Relaxed point defects in Hf5N4 (C2/m)

Each is one defect in a periodic cell, named by the atoms that it adds and removes. Nearby atoms may have rearranged, and its site needn't be the most stable one. Unless it was free, the lattice is the bulk crystal's, which may come from another functional.

One N vacancy (Hf40N31), relaxed in r2SCAN:
71
Lattice="3.9211 -6.3899 -6.8113 -3.9211 -6.3899 6.8113 -2.7545 0 -13.6699" pbc="T T T"
Hf 0.151 -6.39 -15.043
N -1.298 -7.982 -14.289
N -1.298 -4.797 -14.289
Hf -2.749 -9.583 -13.678
Hf -2.759 -6.39 -13.655
Hf -2.749 -3.197 -13.678
N 1.091 -6.39 -13.009
Hf -0.358 -7.993 -12.261
Hf -0.358 -4.787 -12.261
N -1.822 -9.587 -11.643
N -1.807 -6.39 -11.635
N -1.822 -3.193 -11.643
Hf -3.205 -11.18 -10.957
Hf -3.205 -1.6 -10.957
Hf -3.232 -7.976 -10.949
Hf 2.102 -6.39 -10.935
Hf -3.232 -4.804 -10.949
Hf -0.925 -9.591 -9.549
Hf -0.961 -6.39 -9.518
Hf -0.925 -3.189 -9.549
N -2.319 -11.185 -8.863
N -2.32 -8.001 -8.865
N -2.32 -4.779 -8.865
N -2.319 -1.595 -8.863
N 2.964 -6.39 -8.846
Hf -3.79 -6.39 -8.258
Hf -3.768 -9.563 -8.214
Hf 1.53 -7.986 -8.196
Hf 1.53 -4.794 -8.196
Hf -3.768 -3.217 -8.214
N 0.067 -9.575 -7.47
N -5.236 -8.002 -7.489
N 0.104 -6.39 -7.499
N -5.236 -4.778 -7.489
N 0.067 -3.205 -7.47
Hf -6.644 -6.39 -6.872
Hf -1.386 -11.173 -6.838
Hf -1.37 -7.998 -6.827
Hf -1.37 -4.781 -6.827
Hf -1.386 -1.607 -6.838
N -2.835 -9.615 -6.203
N 2.472 -7.982 -6.176
N 2.472 -4.798 -6.176
N -2.835 -3.165 -6.203
Hf 1.005 -9.595 -5.458
Hf 0.984 -6.39 -5.471
Hf 1.005 -3.185 -5.458
Hf -4.281 -8.001 -5.447
Hf -4.281 -4.778 -5.447
N -0.451 -11.172 -4.81
N -0.394 -7.996 -4.79
N -5.753 -6.39 -4.831
N -0.394 -4.784 -4.79
N -0.451 -1.608 -4.81
Hf -1.84 -9.556 -4.128
Hf -1.822 -6.39 -4.104
Hf -1.84 -3.224 -4.128
Hf -4.826 -6.39 -2.761
Hf 0.462 -11.185 -2.723
Hf 0.466 -7.986 -2.713
Hf 0.466 -4.793 -2.713
Hf 0.462 -1.595 -2.723
N -0.941 -9.585 -2.037
N -0.932 -6.39 -2.027
N -0.941 -3.195 -2.037
Hf -2.383 -7.985 -1.383
Hf -2.383 -4.795 -1.383
N -3.854 -6.39 -0.658
N -1.45 -7.992 0.632
N -1.45 -4.788 0.632
Hf -2.917 -6.39 1.358
